Relaxed structures from a DFT study of the Σ3 (111) twin boundary in B20 CoSi

They can include metastable forms and reference structures, such as a clean host or a free molecule. Learned potentials proposed many of the starting structures, and made any amorphous part.

One form of the boundary (40 Co and 40 Si atoms, net moment 1.3 μB), relaxed in r2SCAN:
80
Lattice="6.1976 0 0 3.0988 5.3673 0 0 0 25.8361" pbc="T T T"
Si 3.831 4.494 0.085
Co 2.273 0.764 0.875
Co 4.478 2.337 0.881
Co 7.835 5.008 0.892
Si 5.959 3.944 1.649
Si 6.346 1.234 1.652
Si 2.288 2.935 1.655
Co 3.848 4.492 2.403
Si 3.817 0.91 2.556
Co 1.622 1.409 3.391
Co 5.385 2.576 3.389
Co 7.636 4.122 3.484
Si 3.289 3.05 4.2
Si 5.964 0.356 4.349
Si 5.443 4.704 4.296
Co 3.856 0.992 4.742
Si 6.913 2.617 4.975
Co 1.445 0.495 6.082
Co 4.71 3.156 6.052
Co 6.99 4.468 6.293
Si 2.955 4.246 6.905
Si 3.404 1.405 6.951
Si 6.915 2.434 7.214
Co 5.458 0.876 7.747
Si 5.421 4.484 7.909
Co 1.758 1.222 8.743
Co 3.923 2.829 8.679
Co 7.666 3.926 8.771
Si 3.924 0.655 9.508
Si 3.338 5.006 9.51
Si 6.039 2.318 9.554
Co 5.465 4.45 10.219
Si 2.381 2.659 10.454
Co 0.817 1.021 11.279
Co 4.554 2.14 11.278
Co 7.919 4.824 11.277
Si 2.947 0.536 12.036
Si 6.436 3.221 12.04
Si 3.914 4.228 12.039
Co 2.367 2.66 12.751
Si 5.466 0.874 13.003
Co 1.461 0.359 13.81
Co 4.819 3.031 13.799
Co 7.023 4.603 13.793
Si 3.337 1.423 14.567
Si 7.009 2.432 14.573
Si 2.951 4.133 14.57
Co 5.449 0.875 15.321
Si 5.479 4.458 15.474
Co 3.911 2.791 16.307
Co 7.675 3.958 16.309
Co 1.661 1.245 16.402
Si 6.007 2.317 17.118
Si 3.853 0.663 17.214
Si 3.333 5.011 17.267
Co 5.441 4.375 17.66
Si 2.383 2.75 17.893
Co 4.587 2.212 18.97
Co 7.852 4.873 19
Co 2.306 0.899 19.211
Si 6.342 1.122 19.823
Si 5.893 3.963 19.869
Si 2.382 2.933 20.132
Co 3.839 4.492 20.665
Si 3.875 0.884 20.827
Co 5.374 2.538 21.597
Co 1.63 1.441 21.689
Co 7.539 4.145 21.661
Si 5.958 0.361 22.428
Si 5.373 4.712 22.426
Si 3.257 3.05 22.472
Co 3.832 0.918 23.137
Si 6.916 2.708 23.372
Co 1.377 0.544 24.195
Co 4.742 3.228 24.196
Co 8.48 4.346 24.197
Si 5.383 1.14 24.957
Si 2.861 2.147 24.958
Si 6.35 4.831 24.954
Co 6.929 2.707 25.67

One form of the boundary (76 Co and 76 Si atoms, net moment 17 μB), relaxed in r2SCAN:
152
Lattice="6.1976 0 0 0 10.7346 0 0 0 24.9916" pbc="T T T"
Co 5.136 0.932 0.784
Co 1.14 2.495 0.786
Co 4.499 5.169 0.789
Co 2.047 6.304 0.797
Co 4.249 7.854 0.76
Co 1.394 10.544 0.781
Si 6.112 6.771 1.537
Si 2.049 8.462 1.546
Si 5.713 9.465 1.542
Si 3.01 1.41 1.556
Si 5.144 3.094 1.555
Si 2.621 4.1 1.558
Co 0.499 4.652 2.265
Co 3.59 10.022 2.251
Si 0.495 1.08 2.475
Si 3.599 6.445 2.476
Co 4.484 1.612 3.342
Co 1.383 6.981 3.335
Co 5.153 8.086 3.321
Co 1.12 9.641 3.335
Co 2.076 2.723 3.354
Co 4.233 4.257 3.353
Si 2.638 0.497 4.111
Si 6.123 3.228 4.096
Si 2.051 4.881 4.107
Si 5.739 5.873 4.083
Si 2.993 8.594 4.078
Si 5.136 10.242 4.104
Co 0.484 1.1 4.722
Co 3.602 6.463 4.74
Si 3.602 2.862 5.147
Si 0.478 8.243 5.118
Co 4.291 0.707 5.829
Co 1.185 6.092 5.848
Co 4.485 8.723 5.777
Co 1.918 9.908 5.833
Co 1.438 3.381 5.85
Co 5.129 4.544 5.864
Si 2.152 1.317 6.609
Si 5.648 2.375 6.575
Si 5.238 6.749 6.559
Si 2.546 7.808 6.583
Si 3.058 4.821 6.814
Si 5.968 10.065 6.948
Si 0.659 4.721 7.714
Co 5.057 1.076 8.314
Co 1.081 2.511 8.251
Co 4.882 3.787 8.318
Co 2.011 6.433 8.276
Co 4.233 7.922 8.254
Co 1.781 9.138 8.318
Si 3.227 2.231 8.935
Si 3.647 10.181 8.868
Si 1.048 0.433 8.968
Si 4.191 5.807 8.996
Si 0.162 7.52 8.975
Co 2.568 4.29 9.627
Co 5.716 9.629 9.65
Si 5.737 2.542 9.966
Si 2.635 7.833 9.97
Co 4.159 0.803 10.729
Co 1.753 1.994 10.718
Co 4.855 7.355 10.736
Co 1.93 10.043 10.75
Co 4.985 4.671 10.79
Co 1.05 6.214 10.759
Si 1.027 4.069 11.45
Si 0.084 0.384 11.509
Si 3.577 3.057 11.515
Si 3.151 5.738 11.506
Si 0.501 8.415 11.526
Si 4.155 9.417 11.508
Co 5.7 2.492 12.237
Co 2.619 7.864 12.246
Si 2.61 0.712 12.453
Si 5.705 6.072 12.461
Co 4.804 0.191 13.277
Co 1.948 2.88 13.256
Co 4.151 4.431 13.293
Co 1.699 5.566 13.285
Co 5.058 8.24 13.281
Co 1.062 9.803 13.28
Si 0.485 1.269 14.038
Si 4.149 2.272 14.042
Si 0.086 3.963 14.033
Si 3.576 6.635 14.054
Si 1.053 7.641 14.051
Si 3.188 9.325 14.052
Co 2.608 0.713 14.747
Co 5.698 6.083 14.761
Si 2.598 4.289 14.972
Si 5.702 9.654 14.97
Co 5.077 1.094 15.831
Co 1.044 2.649 15.817
Co 4.814 3.754 15.831
Co 1.964 6.477 15.849
Co 4.122 8.012 15.849
Co 1.714 9.123 15.838
Si 1.062 0.492 16.599
Si 3.204 2.141 16.574
Si 0.459 4.861 16.579
Si 4.147 5.853 16.603
Si 0.075 7.506 16.592
Si 3.56 10.237 16.606
Co 2.595 4.272 17.236
Co 5.714 9.634 17.218
Si 5.72 2.491 17.614
Si 2.596 7.872 17.643
Co 4.279 0.826 18.329
Co 1.712 2.011 18.273
Co 5.013 4.643 18.343
Co 4.76 7.354 18.346
Co 1.907 10.028 18.325
Co 1.069 6.191 18.36
Si 3.652 2.927 19.078
Si 0.959 3.986 19.055
Si 0.549 8.359 19.071
Si 4.046 9.418 19.105
Si 3.14 5.913 19.31
Si 0.23 0.67 19.443
Si 5.539 6.013 20.21
Co 1.965 2.812 20.75
Co 5.117 8.223 20.747
Co 4.417 1.597 20.814
Co 4.187 4.302 20.772
Co 1.315 6.947 20.813
Co 1.141 9.659 20.81
Si 2.551 0.554 21.364
Si 2.971 8.503 21.431
Si 6.035 3.215 21.471
Si 2.006 4.928 21.491
Si 5.15 10.301 21.464
Co 0.482 1.105 22.145
Co 3.629 6.445 22.123
Si 3.562 2.901 22.466
Si 0.46 8.193 22.462
Co 4.268 0.692 23.246
Co 1.342 3.379 23.232
Co 4.445 8.74 23.214
Co 2.038 9.932 23.224
Co 5.147 4.52 23.255
Co 1.213 6.064 23.285
Si 5.171 6.665 23.946
Si 2.042 1.318 24.004
Si 5.697 2.32 24.022
Si 3.047 4.997 24.001
Si 2.621 7.678 24.011
Si 6.114 10.351 24.005
Co 3.578 2.871 24.742
Co 0.498 8.243 24.733
Si 3.587 10.022 24.949
Si 0.493 4.663 24.957

One form of the boundary (76 Co and 76 Si atoms, net moment 17.3 μB), relaxed in r2SCAN:
152
Lattice="6.1976 0 0 0 10.7346 0 0 0 24.9941" pbc="T T T"
Si 1.332 0.221 0.359
Si 3.469 1.911 0.355
Si 0.947 2.914 0.359
Si 4.44 5.583 0.355
Si 0.375 7.268 0.351
Si 4.038 8.275 0.356
Co 5.021 3.469 1.069
Co 1.915 8.839 1.06
Si 1.91 5.258 1.282
Si 5.014 10.63 1.28
Co 2.803 0.431 2.136
Co 3.483 6.889 2.144
Co 5.656 8.447 2.138
Co 0.393 1.535 2.159
Co 2.558 3.076 2.153
Co 5.908 5.796 2.152
Si 4.449 2.029 2.904
Si 0.352 3.684 2.911
Si 4.055 4.697 2.91
Si 1.334 7.408 2.901
Si 3.441 9.039 2.878
Si 0.944 10.069 2.917
Co 1.917 5.252 3.547
Co 4.982 10.609 3.524
Si 1.914 1.662 3.944
Si 5.018 7.054 3.939
Co 3.452 3.333 4.649
Co 2.814 7.495 4.619
Co 0.32 8.744 4.64
Co 2.584 10.264 4.59
Co 5.937 2.118 4.686
Co 5.664 4.916 4.655
Si 3.965 1.139 5.362
Si 1.305 3.684 5.383
Si 0.853 6.599 5.423
Si 4.376 9.056 5.386
Si 3.597 5.587 5.594
Si 0.712 0.151 5.806
Si 4.9 3.563 6.512
Co 0.495 2.332 7.139
Co 2.751 3.87 7.082
Co 0.387 5.053 7.057
Co 3.576 7.71 7.113
Co 5.813 9.228 7.123
Co 3.418 10.435 7.064
Si 5.755 7.054 7.742
Si 1.741 8.801 7.666
Si 5.254 0.747 7.794
Si 2.7 1.74 7.784
Si 2.221 6.039 7.784
Co 4.311 5.451 8.446
Co 1.189 0.133 8.45
Si 1.153 3.708 8.773
Si 4.269 9.092 8.777
Co 3.598 0.524 9.545
Co 0.5 5.894 9.525
Co 0.328 8.564 9.532
Co 5.859 1.987 9.598
Co 3.388 3.176 9.569
Co 2.736 7.379 9.558
Si 1.765 1.588 10.341
Si 5.264 4.224 10.257
Si 2.744 5.234 10.302
Si 4.857 6.939 10.317
Si 2.164 9.621 10.314
Si 5.834 10.609 10.329
Co 4.286 9.058 11.045
Co 1.187 3.702 11.051
Si 4.286 1.91 11.266
Si 1.18 7.265 11.264
Co 2.736 0.252 12.085
Co 0.285 1.383 12.104
Co 3.626 4.063 12.088
Co 5.826 5.62 12.067
Co 3.379 6.747 12.085
Co 0.535 9.421 12.087
Si 5.823 3.467 12.848
Si 2.16 2.459 12.853
Si 1.757 5.152 12.852
Si 5.251 7.821 12.856
Si 2.728 8.824 12.852
Si 4.866 10.514 12.856
Co 4.283 1.895 13.558
Co 1.177 7.265 13.566
Si 1.184 0.104 13.778
Si 4.287 5.477 13.779
Co 0.542 2.288 14.635
Co 2.715 3.845 14.641
Co 0.29 4.938 14.649
Co 3.394 10.303 14.633
Co 3.64 7.659 14.65
Co 5.805 9.199 14.656
Si 5.253 0.666 15.414
Si 2.757 1.696 15.375
Si 4.864 3.326 15.398
Si 2.143 6.037 15.407
Si 5.846 7.051 15.408
Si 1.748 8.705 15.401
Co 1.215 0.125 16.022
Co 4.281 5.483 16.044
Si 1.18 3.681 16.436
Si 4.284 9.073 16.441
Co 3.614 0.47 17.087
Co 5.878 1.991 17.137
Co 3.384 3.24 17.116
Co 2.746 7.402 17.146
Co 0.533 5.819 17.152
Co 0.261 8.616 17.183
Si 1.822 1.679 17.883
Si 5.344 4.135 17.92
Si 4.893 7.05 17.88
Si 2.232 9.595 17.859
Si 2.6 5.147 18.091
Si 5.485 10.583 18.303
Si 1.298 7.171 19.009
Co 2.78 0.3 19.561
Co 0.385 1.506 19.62
Co 2.622 3.024 19.61
Co 5.811 5.682 19.554
Co 3.446 6.865 19.579
Co 5.702 8.403 19.636
Si 4.457 1.933 20.163
Si 0.442 3.68 20.239
Si 3.977 4.695 20.281
Si 3.498 8.995 20.282
Si 0.944 9.988 20.291
Co 1.886 5.284 20.943
Co 5.009 10.602 20.948
Si 1.928 1.643 21.274
Si 5.044 7.027 21.27
Co 5.87 2.171 22.029
Co 5.698 4.84 22.022
Co 2.6 10.21 22.042
Co 3.461 3.356 22.055
Co 2.81 7.558 22.066
Co 0.338 8.747 22.095
Si 0.364 0.125 22.827
Si 4.034 1.114 22.811
Si 1.34 3.795 22.815
Si 3.453 5.5 22.799
Si 0.934 6.51 22.755
Si 4.432 9.147 22.838
Co 1.912 1.677 23.542
Co 5.011 7.033 23.549
Si 5.018 3.47 23.761
Si 1.912 8.824 23.763
Co 5.663 1.313 24.584
Co 2.819 3.987 24.582
Co 0.371 5.115 24.564
Co 2.572 6.671 24.585
Co 5.913 9.351 24.602
Co 3.462 10.483 24.582

One form of the boundary (38 Co and 38 Si atoms, net moment 9.7 μB), relaxed in r2SCAN:
76
Lattice="6.1976 0 0 3.0988 5.3673 0 0 0 25.0104" pbc="T T T"
Co 3.555 2.863 0.181
Si 6.655 4.649 0.404
Co 5.105 0.925 1.223
Co 7.304 2.487 1.216
Co 4.46 5.168 1.222
Si 2.977 1.4 1.995
Si 5.108 3.087 1.995
Si 2.582 4.093 1.996
Co 6.656 4.647 2.698
Si 6.658 1.074 2.916
Co 4.451 1.606 3.782
Co 2.03 2.711 3.775
Co 4.187 4.263 3.786
Si 6.068 3.226 4.533
Si 2.612 0.491 4.554
Si 8.203 4.866 4.56
Co 6.657 1.09 5.16
Si 3.551 2.854 5.581
Co 7.569 3.335 6.233
Co 4.273 0.711 6.282
Co 4.997 4.54 6.281
Si 2.126 1.325 7.037
Si 5.618 2.422 7.021
Si 2.867 4.72 7.361
Co 7.312 2.578 8.699
Co 5.084 1.094 8.759
Co 4.889 3.799 8.762
Si 6.761 4.837 9.3
Si 1.071 0.471 9.402
Si 3.251 2.227 9.381
Co 2.633 4.295 10.101
Si 5.753 2.507 10.419
Co 4.18 0.815 11.176
Co 1.783 2.006 11.172
Co 5.051 4.694 11.193
Si 6.309 0.39 11.966
Si 3.623 3.063 11.969
Si 7.279 4.064 11.959
Co 5.741 2.505 12.687
Si 2.642 0.718 12.909
Co 4.837 0.2 13.728
Co 1.992 2.88 13.721
Co 4.192 4.442 13.728
Si 6.714 1.274 14.501
Si 4.188 2.28 14.5
Si 6.319 3.967 14.5
Co 2.64 0.72 15.203
Si 2.639 4.293 15.421
Co 5.109 1.105 16.291
Co 7.266 2.656 16.28
Co 4.846 3.761 16.287
Si 3.229 2.141 17.038
Si 1.094 0.502 17.065
Si 6.685 4.877 17.06
Co 2.64 4.278 17.665
Si 5.745 2.513 18.086
Co 1.728 2.032 18.739
Co 4.3 0.827 18.786
Co 5.024 4.656 18.787
Si 3.679 2.945 19.527
Si 7.171 4.042 19.542
Si 6.429 0.647 19.866
Co 1.984 2.789 21.204
Co 4.408 1.569 21.267
Co 4.213 4.274 21.264
Si 2.535 0.531 21.805
Si 6.045 3.14 21.886
Si 8.225 4.896 21.908
Co 6.663 1.072 22.607
Si 3.544 2.86 22.924
Co 4.245 0.673 23.698
Co 7.513 3.361 23.677
Co 5.116 4.552 23.681
Si 2.017 1.304 24.464
Si 5.674 2.304 24.474
Si 2.987 4.977 24.472

The cleaved cell (38 Co and 38 Si atoms, net moment 1.4 μB), relaxed in r2SCAN:
76
Lattice="6.1976 0 0 3.0988 5.3673 0 0 0 37.9446" pbc="T T F"
Co 5.083 1.104 7.383
Co 7.184 2.672 7.383
Co 4.776 3.706 7.383
Si 1.053 0.461 7.895
Si 3.136 2.15 7.894
Si 6.657 4.87 7.894
Co 2.583 4.283 8.708
Si 5.681 2.494 9.033
Co 4.104 0.819 9.794
Co 1.723 1.965 9.794
Co 5.02 4.698 9.794
Si 6.245 0.368 10.516
Si 3.559 3.069 10.515
Si 7.241 4.045 10.515
Co 5.681 2.493 11.281
Si 2.582 0.705 11.51
Co 4.784 0.19 12.317
Co 1.926 2.869 12.318
Co 4.134 4.422 12.317
Si 6.656 1.259 13.078
Si 4.127 2.268 13.076
Si 6.262 3.955 13.075
Co 2.582 0.706 13.798
Si 2.582 4.284 14.011
Co 5.045 1.097 14.874
Co 7.213 2.637 14.873
Co 4.793 3.749 14.87
Si 1.032 0.478 15.626
Si 3.164 2.139 15.617
Si 6.647 4.852 15.612
Co 2.59 4.263 16.281
Si 5.684 2.482 16.657
Co 4.166 0.82 17.39
Co 1.66 1.963 17.371
Co 5.015 4.645 17.37
Si 3.638 2.975 18.102
Si 7.149 3.988 18.093
Si 6.242 0.542 18.343
Si 2.45 0.661 19.254
Co 4.423 1.606 19.844
Co 2.007 2.876 19.775
Co 4.218 4.315 19.808
Si 6.069 3.203 20.487
Si 8.231 4.968 20.521
Co 6.752 1.11 21.145
Si 3.578 2.865 21.479
Co 7.577 3.4 22.249
Co 4.337 0.717 22.327
Co 5.176 4.53 22.286
Si 2.103 1.314 22.96
Si 5.765 2.32 23.039
Si 3.081 5 23.007
Co 3.647 2.881 23.752
Si 6.732 4.663 23.985
Co 5.177 0.941 24.806
Co 7.399 2.486 24.777
Co 4.536 5.154 24.792
Si 3.054 1.405 25.564
Si 5.202 3.093 25.571
Si 2.661 4.096 25.569
Co 6.74 4.652 26.295
Si 6.746 1.077 26.47
Co 4.529 1.616 27.354
Co 2.121 2.718 27.357
Co 4.278 4.257 27.357
Si 2.69 0.503 28.126
Si 6.164 3.223 28.127
Si 8.269 4.867 28.127
Co 6.739 1.076 28.697
Si 3.639 2.866 29.193
Co 4.351 0.774 29.852
Co 7.669 3.297 29.856
Co 5.097 4.528 29.854
Si 2.206 1.309 30.561
Si 5.705 2.402 30.561
Si 3.008 4.886 30.562
